Relaxed structures from a DFT study of these cases:
- MoOCl4 adsorbed on a full inhibitor layer of butanal (bound by butanal → C4H7O* + ½ H2; 5.9 per nm²) on bare Mo(110)
- the reaction MoOCl4 → MoCl4* + O* at a full inhibitor layer of butanal (bound by butanal → C4H7O* + ½ H2; 5.9 per nm²) on bare Mo(110)
- the reaction MoOCl4 → MoOCl3* + Cl* at a full inhibitor layer of butanal (bound by butanal → C4H7O* + ½ H2; 5.9 per nm²) on bare Mo(110)
- the reaction [C4H7O]* + MoOCl4 → Cl* + [C4H7O]MoOCl3* at a full inhibitor layer of butanal (bound by butanal → C4H7O* + ½ H2; 5.9 per nm²) on bare Mo(110)
- MoOCl4 adsorbed on a full inhibitor layer of butanal (bound by butanal → C4H7O* + ½ H2; 5.9 per nm²), less one molecule per cell, on bare Mo(110)
- the reaction MoOCl4 → MoOCl3* + Cl* at a full inhibitor layer of butanal (bound by butanal → C4H7O* + ½ H2; 5.9 per nm²), less one molecule per cell, on bare Mo(110)
- the reaction MoOCl4 → MoOCl4* (between the inhibitors) at a full inhibitor layer of butanal (bound by butanal → C4H7O* + ½ H2; 5.9 per nm²), less one molecule per cell, on bare Mo(110)

They can include metastable forms and reference structures, such as a clean host or a free molecule. Learned potentials proposed many of the starting structures, and made any amorphous part.

A slab (C36Cl4H63Mo89O10, net moment 0.9 μB), relaxed in r2SCAN+rVV10 with the first 44 atoms held:
202
Lattice="12.9631 0 0 -6.1003 11.8623 0 0 0 30" pbc="T T F"
Mo 6.482 0 6
Mo 9.15 0.539 6
Mo 11.819 1.078 6
Mo 1.525 1.618 6
Mo 4.194 2.157 6
Mo 6.863 2.696 6
Mo 9.532 3.235 6
Mo -0.762 3.774 6
Mo 1.906 4.314 6
Mo 4.575 4.853 6
Mo 7.244 5.392 6
Mo -3.05 5.931 6
Mo -0.381 6.47 6
Mo 2.288 7.01 6
Mo 4.957 7.549 6
Mo 7.625 8.088 6
Mo -2.669 8.627 6
Mo 0 9.166 6
Mo 2.669 9.706 6
Mo 5.338 10.245 6
Mo -4.957 10.784 6
Mo -2.288 11.323 6
Mo 0 0 8.223
Mo 2.669 0.539 8.223
Mo 5.338 1.078 8.223
Mo 8.007 1.618 8.223
Mo 10.676 2.157 8.223
Mo 0.381 2.696 8.223
Mo 3.05 3.235 8.223
Mo 5.719 3.774 8.223
Mo 8.388 4.314 8.223
Mo -1.906 4.853 8.223
Mo 0.763 5.392 8.223
Mo 3.431 5.931 8.223
Mo 6.1 6.47 8.223
Mo 8.769 7.01 8.223
Mo -1.525 7.549 8.223
Mo 1.144 8.088 8.223
Mo 3.813 8.627 8.223
Mo 6.482 9.166 8.223
Mo -3.813 9.706 8.223
Mo -1.144 10.245 8.223
Mo 1.525 10.784 8.223
Mo 4.194 11.323 8.223
Mo 11.804 1.072 10.449
Mo 1.518 1.593 10.43
Mo 4.204 2.196 10.439
Mo 9.555 3.243 10.441
Mo 1.892 4.313 10.443
Mo 7.215 5.377 10.441
Mo 2.288 7.024 10.437
Mo 7.644 8.096 10.436
Mo -0.003 9.191 10.438
Mo 2.677 9.707 10.421
Mo 5.328 10.239 10.446
Mo -4.958 10.774 10.397
Mo -2.299 11.34 10.445
Mo 6.46 0.004 10.476
Mo 9.102 0.529 10.485
Mo 6.88 2.729 10.518
Mo -0.743 3.762 10.466
Mo 4.585 4.845 10.464
Mo 9.922 5.903 10.481
Mo -0.399 6.453 10.511
Mo 4.968 7.558 10.474
Mo -2.634 8.642 10.464
Mo 2.603 0.469 12.542
Mo 10.693 2.187 12.517
Mo 3.499 5.883 12.547
Mo 8.735 6.975 12.485
Mo 5.249 1.237 12.604
Mo 7.907 1.624 12.617
Mo 3.039 3.15 12.551
Mo 6.199 6.542 12.62
Mo 1.131 7.94 12.617
Mo 6.603 9.148 12.618
Mo -3.759 9.737 12.642
Mo 1.655 10.626 12.647
Mo 0 0.051 12.657
Mo 0.338 2.694 12.655
Mo 8.407 4.273 12.7
Mo 0.812 5.357 12.659
Mo -1.438 7.536 12.673
Mo 3.744 8.67 12.693
Mo -1.074 10.247 12.681
Mo 4.246 11.361 12.703
Mo -1.903 4.879 12.812
Mo 5.84 3.931 12.966
O 7.168 0.246 14.044
O 3.491 1.586 14.076
O -3.743 8.257 14.109
O 10.39 0.947 14.235
O 3.839 7.232 14.162
O 0.015 4.154 14.271
O 3.145 10.376 14.29
C -0.255 11.735 14.349
O -1.855 6.347 14.421
Cl 3.801 4.38 14.462
C 2.571 7.729 14.459
C 8.031 8.866 14.497
C 11.484 0.179 14.551
C 1.449 6.813 14.574
C 6.828 8.026 14.61
C 8.723 3.109 14.718
H 1.826 5.788 14.705
H 7.115 6.955 14.74
C -0.169 0.767 14.801
H 8.303 2.098 14.816
C 7.737 4.134 14.828
C -0.447 10.397 14.834
H 5.326 0.675 14.884
H 10.898 3.092 14.951
H -0.246 1.829 15.061
O 6.404 3.873 15.128
H 0.493 9.908 15.094
H 2.614 8.493 15.221
H 5.118 11.242 15.238
C 2.971 1.703 15.338
H 1.907 1.89 15.309
H 8.071 5.057 15.29
H 9.257 6.293 15.304
H -4.74 9.577 15.292
H 5.456 9.438 15.425
C 9.992 3.299 15.531
C -2.669 6.536 15.499
H 1.586 3.808 15.579
C 0.527 4.042 15.553
H 0.072 8.111 15.594
C 2.928 10.814 15.583
H 2.414 11.764 15.63
H 5.025 7.78 15.709
C 5.865 8.466 15.708
H -2.009 9.167 15.673
H 7.103 10.772 15.713
H -2.327 10.886 15.748
H 10.042 4.357 15.793
H -0.198 6.414 15.806
C 0.577 7.16 15.758
C -1.538 10.134 15.857
C -5.636 11.81 15.93
H 1.55 0.022 15.966
H 4.685 1.429 16.534
C 3.624 1.636 16.494
H 9.87 1.424 16.622
H -1.205 4.531 16.603
C -0.171 4.225 16.672
C -2.374 7.014 16.712
H 3.806 9.236 16.669
C 3.292 10.188 16.706
C 10.054 2.479 16.818
H -1.377 7.299 17.009
Cl 6.947 1.61 17.063
C 1.355 7.171 17.068
H 2.082 7.979 17.11
C 6.414 8.533 17.13
Cl 4.589 5.423 17.242
H 1.897 6.235 17.203
H 7.32 9.133 17.216
C 12.808 0.264 17.288
H 11.044 2.565 17.265
Mo 6.312 3.858 17.28
H 8.55 6.966 17.261
C -0.959 10.159 17.272
H 5.651 11.858 17.295
H -0.148 9.434 17.357
H -0.095 1.326 17.519
H 9.326 2.825 17.549
H 6.627 7.533 17.509
H -0.548 11.139 17.517
H 1.833 1.917 17.563
O 7.669 4.743 17.631
C -3.475 7.345 17.663
H -3.576 8.441 17.684
C 2.892 1.8 17.785
H 5.666 8.973 17.795
H 0.689 7.303 17.924
H -1.714 9.906 18.02
H 2.49 11.688 17.997
C 0.384 4.067 18.058
H 1.444 4.334 18.083
C 3.1 10.786 18.067
H -5.759 11.573 18.088
H 3.212 2.726 18.272
H 0.345 3.011 18.349
H -3.325 11.56 18.324
H 4.082 11.111 18.436
C 3.098 0.646 18.76
H -0.453 5.901 18.884
H 1.484 9.56 18.86
H 4.149 0.554 19.036
C -0.406 4.837 19.107
H 9.682 5.766 19.134
C -3.296 6.855 19.094
C 2.512 9.829 19.103
H -1.431 4.468 19.155
H 3.094 8.906 19.167
Cl 5.587 3.276 19.407
H -2.367 7.228 19.531
H 2.525 0.814 19.675
H 8.841 7.2 19.719
H 0.043 4.716 20.094
H 2.514 10.295 20.089

A slab (C32Cl4H56Mo89O9), relaxed in r2SCAN+rVV10 with the first 44 atoms held:
190
Lattice="12.9631 0 0 -6.1003 11.8623 0 0 0 27.5" pbc="T T F"
Mo 6.482 0 6
Mo 9.15 0.539 6
Mo 11.819 1.078 6
Mo 1.525 1.618 6
Mo 4.194 2.157 6
Mo 6.863 2.696 6
Mo 9.532 3.235 6
Mo -0.762 3.774 6
Mo 1.906 4.314 6
Mo 4.575 4.853 6
Mo 7.244 5.392 6
Mo -3.05 5.931 6
Mo -0.381 6.47 6
Mo 2.288 7.01 6
Mo 4.957 7.549 6
Mo 7.625 8.088 6
Mo -2.669 8.627 6
Mo 0 9.166 6
Mo 2.669 9.706 6
Mo 5.338 10.245 6
Mo -4.957 10.784 6
Mo -2.288 11.323 6
Mo 0 0 8.223
Mo 2.669 0.539 8.223
Mo 5.338 1.078 8.223
Mo 8.007 1.618 8.223
Mo 10.676 2.157 8.223
Mo 0.381 2.696 8.223
Mo 3.05 3.235 8.223
Mo 5.719 3.774 8.223
Mo 8.388 4.314 8.223
Mo -1.906 4.853 8.223
Mo 0.763 5.392 8.223
Mo 3.431 5.931 8.223
Mo 6.1 6.47 8.223
Mo 8.769 7.01 8.223
Mo -1.525 7.549 8.223
Mo 1.144 8.088 8.223
Mo 3.813 8.627 8.223
Mo 6.482 9.166 8.223
Mo -3.813 9.706 8.223
Mo -1.144 10.245 8.223
Mo 1.525 10.784 8.223
Mo 4.194 11.323 8.223
Mo 1.52 1.586 10.437
Mo 4.176 2.168 10.428
Mo 9.54 3.227 10.383
Mo 9.897 5.909 10.416
Mo 2.297 7.03 10.44
Mo -2.648 8.616 10.443
Mo 0.006 9.187 10.406
Mo -4.956 10.766 10.415
Mo 6.47 0.002 10.457
Mo 9.128 0.519 10.49
Mo 11.821 1.067 10.459
Mo 6.869 2.691 10.502
Mo -0.75 3.768 10.469
Mo 1.9 4.306 10.473
Mo 4.602 4.855 10.493
Mo 7.249 5.389 10.497
Mo -0.373 6.462 10.473
Mo 4.965 7.555 10.497
Mo 7.641 8.098 10.457
Mo 2.676 9.724 10.466
Mo 5.321 10.231 10.46
Mo -2.304 11.322 10.455
Mo 10.629 2.148 12.522
Mo -1.508 7.533 12.51
Mo -0.016 0.08 12.611
Mo 2.673 0.528 12.563
Mo 7.956 1.76 12.625
Mo 2.962 3.15 12.576
Mo -1.92 4.763 12.62
Mo 3.421 5.942 12.606
Mo 8.815 6.995 12.623
Mo 1.143 8.027 12.618
Mo 6.548 9.121 12.639
Mo -1.147 10.194 12.58
Mo 5.272 1.092 12.679
Mo 5.57 3.812 12.707
Mo 8.522 4.316 12.682
Mo 0.777 5.446 12.683
Mo 6.266 6.55 12.705
Mo 3.739 8.586 12.735
Mo -3.824 9.637 12.694
Mo 1.519 10.731 12.67
Mo 4.244 11.367 12.737
Mo 0.408 2.676 12.76
O 7.039 0.463 14.037
O 3.874 4.333 14.034
O -0.366 4.349 14.106
O 3.042 10.483 14.246
O 10.443 0.94 14.286
O 6.293 5.099 14.257
O 3.656 7.173 14.326
O -3.857 8.312 14.34
H -0.618 10.49 14.443
C 11.647 0.303 14.534
C -1.202 11.497 14.53
C -0.13 1.168 14.602
C 7.598 4.757 14.631
C 1.216 6.954 14.621
C 2.426 7.759 14.584
C 7.935 8.986 14.633
C 5.852 0.673 14.73
H -0.552 2.193 14.672
H 6.807 2.858 14.67
C 7.807 3.315 14.693
C 6.68 8.238 14.711
H 1.477 5.889 14.804
H 6.917 7.172 14.852
H -3.295 11.241 14.971
H 2.499 8.557 15.318
H 5.49 11.395 15.299
C 3.864 4.37 15.418
H 8.022 5.407 15.397
H 0.076 8.56 15.434
H -4.887 9.775 15.372
C -0.442 4.371 15.488
H -2.407 4.997 15.456
H -0.779 7.041 15.463
H 4.717 8.808 15.477
C -2.341 11.369 15.513
H 5.908 1.323 15.598
H 3.483 2.36 15.562
C 0.204 7.493 15.63
C 2.987 10.764 15.586
H 8.68 1.648 15.715
C 0.729 0.946 15.839
H 1.622 1.57 15.763
C 8.611 2.73 15.842
H 9.642 3.088 15.826
H 4.063 5.357 15.813
C 5.739 8.695 15.828
H -2.102 9.251 15.909
H 0.947 10.43 15.866
H -5.026 11.773 15.879
H 0.485 4.086 15.979
H 3.938 11.02 16.03
H 3.66 0.427 16.095
C 3.638 3.274 16.132
C -1.572 4.705 16.1
H 6.068 9.678 16.178
C 1.888 10.696 16.336
C -2.146 10.191 16.462
H 5.45 6.729 16.673
C 5.768 7.722 17
H -1.224 10.311 17.038
C -0.031 1.256 17.128
H -0.51 2.236 17.079
C 0.656 7.291 17.074
H 6.906 2.698 17.195
C 7.947 3.038 17.186
H 1.633 7.751 17.242
H -2.965 10.13 17.174
H 12.151 0.516 17.315
H 0.744 6.23 17.313
H 7.935 4.108 17.404
H 6.775 7.638 17.414
H 9.375 5.98 17.472
C 3.595 3.192 17.62
C -1.807 4.743 17.572
H -2.111 6.897 17.732
H -0.048 7.74 17.778
H 5.11 8.045 17.81
C 1.855 10.995 17.801
H 4.29 2.407 17.948
H 2.613 2.806 17.923
H 10.608 3.839 17.868
O 7.704 10.098 17.914
H 9.733 0.375 17.965
H 0.635 1.236 17.991
H 8.464 2.534 18.006
C -2.622 5.967 17.984
H 1.141 11.814 17.969
H -0.857 4.705 18.112
H 4.907 4.844 18.129
H 3.198 5.281 18.072
H 1.414 10.137 18.325
H 3.917 10.534 18.332
C 3.898 4.49 18.352
C 3.195 11.349 18.429
H -2.816 5.976 19.056
H 3.824 4.346 19.429
Cl 2.681 0.215 19.526
Mo -4.882 10.233 19.531
H 3.081 11.555 19.493
Cl -2.967 8.962 19.884
Cl 6.905 8.481 20.494
Cl 6.51 11.655 20.46

A slab (C32Cl4H56Mo89O9), relaxed in r2SCAN+rVV10 with the first 44 atoms held:
190
Lattice="12.9631 0 0 -6.1003 11.8623 0 0 0 27.5" pbc="T T F"
Mo 6.482 0 6
Mo 9.15 0.539 6
Mo 11.819 1.078 6
Mo 1.525 1.618 6
Mo 4.194 2.157 6
Mo 6.863 2.696 6
Mo 9.532 3.235 6
Mo -0.762 3.774 6
Mo 1.906 4.314 6
Mo 4.575 4.853 6
Mo 7.244 5.392 6
Mo -3.05 5.931 6
Mo -0.381 6.47 6
Mo 2.288 7.01 6
Mo 4.957 7.549 6
Mo 7.625 8.088 6
Mo -2.669 8.627 6
Mo 0 9.166 6
Mo 2.669 9.706 6
Mo 5.338 10.245 6
Mo -4.957 10.784 6
Mo -2.288 11.323 6
Mo 0 0 8.223
Mo 2.669 0.539 8.223
Mo 5.338 1.078 8.223
Mo 8.007 1.618 8.223
Mo 10.676 2.157 8.223
Mo 0.381 2.696 8.223
Mo 3.05 3.235 8.223
Mo 5.719 3.774 8.223
Mo 8.388 4.314 8.223
Mo -1.906 4.853 8.223
Mo 0.763 5.392 8.223
Mo 3.431 5.931 8.223
Mo 6.1 6.47 8.223
Mo 8.769 7.01 8.223
Mo -1.525 7.549 8.223
Mo 1.144 8.088 8.223
Mo 3.813 8.627 8.223
Mo 6.482 9.166 8.223
Mo -3.813 9.706 8.223
Mo -1.144 10.245 8.223
Mo 1.525 10.784 8.223
Mo 4.194 11.323 8.223
Mo 11.82 1.072 10.449
Mo 1.524 1.596 10.424
Mo 4.181 2.169 10.433
Mo 9.541 3.232 10.383
Mo 9.899 5.911 10.42
Mo 2.295 7.023 10.44
Mo -2.651 8.617 10.445
Mo 0 9.188 10.404
Mo -4.956 10.766 10.406
Mo 6.471 0.002 10.467
Mo 9.132 0.519 10.488
Mo 6.867 2.688 10.505
Mo -0.753 3.77 10.472
Mo 1.904 4.314 10.474
Mo 4.606 4.852 10.494
Mo 7.247 5.389 10.499
Mo -0.38 6.459 10.474
Mo 4.96 7.553 10.496
Mo 7.635 8.091 10.461
Mo 2.677 9.72 10.465
Mo 5.321 10.228 10.452
Mo -2.301 11.325 10.458
Mo 2.671 0.541 12.545
Mo 10.632 2.138 12.534
Mo -1.513 7.53 12.516
Mo -0.02 0.081 12.561
Mo 7.972 1.757 12.622
Mo 2.969 3.163 12.574
Mo -1.912 4.758 12.647
Mo 3.428 5.951 12.614
Mo 8.829 6.984 12.636
Mo 1.124 8.034 12.588
Mo 6.548 9.106 12.634
Mo -1.148 10.206 12.603
Mo 5.277 1.079 12.707
Mo 0.403 2.68 12.732
Mo 5.573 3.806 12.722
Mo 8.523 4.312 12.663
Mo 0.761 5.43 12.691
Mo 6.256 6.534 12.715
Mo 3.757 8.573 12.714
Mo -3.817 9.655 12.67
Mo 1.522 10.73 12.667
Mo 4.246 11.361 12.716
O 7.113 0.459 14.04
O 3.863 4.339 14.058
O -0.358 4.332 14.16
O 3.07 10.455 14.23
O 10.527 0.891 14.295
O 6.301 5.076 14.274
O 3.552 7.222 14.335
O -3.841 8.359 14.307
C 11.734 0.257 14.523
H -0.47 10.453 14.47
C -0.067 1.151 14.562
C 7.619 4.777 14.636
C 1.127 6.95 14.595
C 2.311 7.776 14.594
C 7.934 8.993 14.614
C -1.083 11.431 14.603
C 5.931 0.654 14.744
C 7.882 3.35 14.705
H 1.418 5.883 14.742
C 6.711 8.196 14.704
H -0.483 2.143 14.804
H 6.912 2.842 14.754
H 7 7.151 14.877
H -4.588 11.731 15.178
H -0.228 8.433 15.331
H 2.361 8.587 15.313
H -2.898 10.562 15.338
H 5.593 11.33 15.272
C 3.662 4.373 15.421
H 8.048 5.456 15.375
H -0.866 6.812 15.417
H 4.779 8.97 15.366
H -4.907 9.776 15.363
C 1.041 0.787 15.531
H 1.808 1.566 15.451
H 9.866 3.133 15.524
C -0.15 4.168 15.522
H 6.013 1.292 15.621
C 0.046 7.399 15.57
C 3.059 10.759 15.565
H 8.864 1.725 15.673
C 8.846 2.815 15.747
H 0.859 3.824 15.748
C -2.133 11.267 15.675
H 3.473 0.364 15.829
H 4.047 2.363 15.754
H 3.417 5.364 15.789
C 5.725 8.638 15.79
H 1.026 10.442 15.957
H 4.024 11.019 15.97
C 3.755 3.307 16.207
H -2.056 4.733 16.183
H 5.07 6.644 16.292
H 6.153 9.5 16.319
C 1.994 10.716 16.364
C -1.082 4.336 16.457
C 5.47 7.525 16.795
H -1.137 9.778 16.916
C 0.621 0.617 16.988
C 0.493 7.319 17.027
C -1.576 10.773 17.006
H 6.773 11.66 17.118
C 8.453 3.222 17.164
Cl -3.401 7.185 17.15
H 1.339 7.985 17.214
H 8.489 4.303 17.312
H 0.804 6.303 17.283
H 6.396 7.232 17.288
H 0.157 1.527 17.369
H 7.434 2.896 17.392
H -0.817 11.452 17.4
H 1.484 0.384 17.617
H 4.762 7.839 17.566
C 3.497 3.352 17.677
H -0.321 7.605 17.695
H -2.376 10.695 17.743
C 2.049 11.064 17.819
H 9.992 0.355 17.859
H 2.707 2.631 17.923
H 9.117 2.763 17.901
C -0.858 3.937 17.884
H 7.5 0.071 17.99
H -1.314 2.946 18.018
H 3.116 4.341 17.951
H 0.215 3.796 18.056
H 5.151 2.052 18.23
H 5.516 3.781 18.341
H 4.107 10.508 18.258
H 1.585 10.254 18.395
C 3.436 11.364 18.369
C 4.742 3.03 18.503
O 7.863 9.277 18.626
H -2.537 4.936 18.819
C -1.455 4.863 18.938
H -1.049 5.871 18.876
Mo 8.755 8.019 19.246
Cl 7.548 6.038 19.385
H 3.381 11.605 19.431
H 4.509 3.005 19.568
Cl -2.014 8.63 19.681
H -1.25 4.472 19.935
Cl 8.358 8.276 21.509

A slab (C32Cl4H56Mo89O9, net moment 0.9 μB), relaxed in r2SCAN+rVV10 with the first 44 atoms held:
190
Lattice="12.9631 0 0 -6.1003 11.8623 0 0 0 27.5" pbc="T T F"
Mo 6.482 0 6
Mo 9.15 0.539 6
Mo 11.819 1.078 6
Mo 1.525 1.618 6
Mo 4.194 2.157 6
Mo 6.863 2.696 6
Mo 9.532 3.235 6
Mo -0.762 3.774 6
Mo 1.906 4.314 6
Mo 4.575 4.853 6
Mo 7.244 5.392 6
Mo -3.05 5.931 6
Mo -0.381 6.47 6
Mo 2.288 7.01 6
Mo 4.957 7.549 6
Mo 7.625 8.088 6
Mo -2.669 8.627 6
Mo 0 9.166 6
Mo 2.669 9.706 6
Mo 5.338 10.245 6
Mo -4.957 10.784 6
Mo -2.288 11.323 6
Mo 0 0 8.223
Mo 2.669 0.539 8.223
Mo 5.338 1.078 8.223
Mo 8.007 1.618 8.223
Mo 10.676 2.157 8.223
Mo 0.381 2.696 8.223
Mo 3.05 3.235 8.223
Mo 5.719 3.774 8.223
Mo 8.388 4.314 8.223
Mo -1.906 4.853 8.223
Mo 0.763 5.392 8.223
Mo 3.431 5.931 8.223
Mo 6.1 6.47 8.223
Mo 8.769 7.01 8.223
Mo -1.525 7.549 8.223
Mo 1.144 8.088 8.223
Mo 3.813 8.627 8.223
Mo 6.482 9.166 8.223
Mo -3.813 9.706 8.223
Mo -1.144 10.245 8.223
Mo 1.525 10.784 8.223
Mo 4.194 11.323 8.223
Mo 1.519 1.587 10.435
Mo 4.176 2.168 10.428
Mo 9.54 3.227 10.383
Mo 9.896 5.909 10.414
Mo 2.298 7.031 10.441
Mo -2.649 8.615 10.443
Mo 0.005 9.188 10.406
Mo -4.956 10.767 10.413
Mo 6.47 0.003 10.456
Mo 9.13 0.52 10.489
Mo 11.821 1.069 10.458
Mo 6.87 2.691 10.501
Mo -0.75 3.768 10.471
Mo 1.9 4.305 10.472
Mo 4.602 4.856 10.494
Mo 7.248 5.389 10.497
Mo -0.374 6.462 10.472
Mo 4.966 7.555 10.498
Mo 7.64 8.097 10.458
Mo 2.676 9.724 10.465
Mo 5.321 10.23 10.46
Mo -2.304 11.323 10.456
Mo 10.627 2.148 12.524
Mo -1.51 7.532 12.51
Mo -0.012 0.079 12.607
Mo 2.673 0.53 12.565
Mo 7.958 1.759 12.625
Mo 2.962 3.148 12.575
Mo -1.921 4.763 12.62
Mo 3.422 5.944 12.605
Mo 8.815 6.995 12.622
Mo 1.139 8.023 12.619
Mo 6.549 9.123 12.637
Mo -1.147 10.194 12.578
Mo 5.274 1.092 12.679
Mo 5.572 3.811 12.708
Mo 8.519 4.315 12.68
Mo 0.777 5.445 12.683
Mo 6.266 6.551 12.709
Mo 3.724 8.596 12.746
Mo -3.824 9.638 12.694
Mo 1.52 10.731 12.666
Mo 4.247 11.365 12.731
Mo 0.407 2.676 12.76
O 7.04 0.461 14.034
O 3.876 4.33 14.031
O -0.369 4.345 14.102
O 3.055 10.462 14.232
O 10.447 0.93 14.284
O 6.295 5.094 14.258
O 3.655 7.167 14.325
O -3.859 8.312 14.336
H -0.611 10.488 14.435
C 11.655 0.3 14.533
C -1.201 11.494 14.527
C -0.126 1.169 14.596
C 7.6 4.751 14.632
C 1.214 6.947 14.62
C 2.426 7.75 14.586
C 7.933 8.982 14.633
C 5.854 0.669 14.73
H -0.555 2.193 14.66
H 6.808 2.853 14.671
C 7.808 3.31 14.692
C 6.68 8.231 14.705
H 1.474 5.881 14.801
H 6.922 7.164 14.84
H -3.293 11.231 14.969
H 2.498 8.544 15.324
H 5.503 11.391 15.297
C 3.866 4.37 15.417
H -2.41 4.997 15.448
H 8.024 5.401 15.399
H 0.078 8.553 15.434
H -4.891 9.768 15.375
C -0.446 4.368 15.485
H -0.782 7.037 15.458
H 4.714 8.784 15.472
C -2.338 11.354 15.511
H 5.91 1.318 15.6
H 3.509 2.354 15.569
C 0.203 7.486 15.628
C 3.004 10.74 15.576
H 8.686 1.64 15.705
C 0.735 0.96 15.834
H 1.622 1.591 15.755
C 8.615 2.721 15.837
H 9.645 3.081 15.82
H 4.055 5.359 15.81
C 5.737 8.679 15.823
H -2.081 9.233 15.875
H 0.959 10.429 15.853
H -5.012 11.79 15.88
H 0.48 4.079 15.977
H 3.958 10.981 16.021
H 3.662 0.403 16.107
C 3.654 3.273 16.134
C -1.577 4.703 16.094
H 6.061 9.662 16.177
C 1.903 10.686 16.324
C -2.135 10.164 16.442
H 5.471 6.706 16.661
C 5.776 7.702 16.992
H -1.218 10.284 17.024
C -0.031 1.269 17.119
H -0.523 2.242 17.065
C 0.65 7.281 17.073
H 6.912 2.683 17.194
C 7.953 3.022 17.184
H 1.626 7.742 17.246
H -2.955 10.085 17.15
H 12.162 0.519 17.31
H 0.74 6.219 17.311
H 7.943 4.091 17.408
H 6.783 7.632 17.41
H 9.36 5.972 17.458
C 3.611 3.199 17.622
C -1.817 4.741 17.566
H -2.131 6.895 17.722
H -0.057 7.728 17.775
H 5.114 8.016 17.802
O 7.707 10.102 17.828
C 1.872 10.981 17.79
H 2.631 2.811 17.928
H 10.602 3.835 17.86
H 9.759 0.348 17.959
H 0.634 1.261 17.983
H 4.306 2.416 17.953
H 8.472 2.513 17.999
C -2.638 5.963 17.972
H 1.163 11.804 17.957
H -0.868 4.708 18.108
H 4.923 4.854 18.127
H 3.214 5.291 18.062
C 3.913 4.501 18.347
H 1.423 10.126 18.31
H 3.932 10.503 18.322
C 3.215 11.323 18.419
H -2.834 5.975 19.044
Cl 2.717 0.226 19.418
H 3.836 4.362 19.425
Mo -4.869 10.242 19.447
H 3.102 11.525 19.483
Cl -2.951 8.961 19.823
Cl 6.906 8.496 20.434
Cl 6.541 11.681 20.407
